Relaxed structures: R-3m Y2C(0001) on P63/mmc CuS(0001)

1 cell of Y2C(0001) on 1 of CuS(0001), with [2-1-10] along [11-20]; the film is strained by +4.0% and +4.0% in the plane and −2.9% along its normal. The learned potential PET-MAD placed the film on the substrate, for up to three pairs of terminations. DFT then relaxed up to 6 Å on each side of the interface, with the rest of the substrate held and the rest of the film rigid, and the same atoms of each slab alone.

The interface (2 C, 6 Cu, 6 S and 4 Y atoms), relaxed in r2SCAN+rVV10:
18
Lattice="3.755 0 0 -1.8775 3.2519 0 0 0 38.4" pbc="T T F"
S 1.871 1.079 6.929
Cu -0.006 2.163 6.915
Cu 1.881 1.081 9.205
S 1.879 3.248 9.946
S 0 0 12.043
Cu 0 2.168 12.738
Cu 1.877 1.084 15.061
S 0 2.168 15.061
Cu -0.008 2.157 17.497
S 1.868 3.242 18.137
Cu 1.865 3.244 20.368
S -0.014 2.159 21.169
Y 1.864 1.074 22.853
C 1.861 3.244 24.358
Y -0.013 2.157 25.502
Y 1.866 3.229 28.948
C -0.014 2.139 30.317
Y 1.865 1.056 31.538

The strained slab of R-3m Y2C(0001) alone (2 C and 4 Y atoms), relaxed in r2SCAN+rVV10:
6
Lattice="3.755 0 0 -1.8775 3.2519 0 0 0 21.6" pbc="T T F"
Y 1.839 1.07 6.61
C 1.845 3.235 7.742
Y -0.035 2.152 9.204
Y 1.839 3.225 12.474
C -0.041 2.136 13.844
Y 1.838 1.053 15.064

The interface (2 C, 6 Cu, 6 S and 4 Y atoms), relaxed in r2SCAN+rVV10:
18
Lattice="3.755 0 0 -1.8775 3.2519 0 0 0 38.4" pbc="T T F"
Cu -0.025 2.156 7.161
S 1.853 3.238 7.359
S 3.732 0.001 9.546
Cu 1.853 1.084 10.233
S 1.877 1.084 12.541
Cu 0 2.168 12.541
Cu 1.877 1.084 14.864
S 0 0 15.559
S 0 0.003 17.681
Cu 0.004 2.172 18.373
Cu 1.717 0.987 20.113
S -0.162 2.069 20.742
Y 1.718 3.15 22.596
C 1.72 0.983 23.944
Y -0.158 2.063 25.236
Y 1.702 0.986 28.553
C -0.182 2.07 29.923
Y 1.697 3.153 31.143
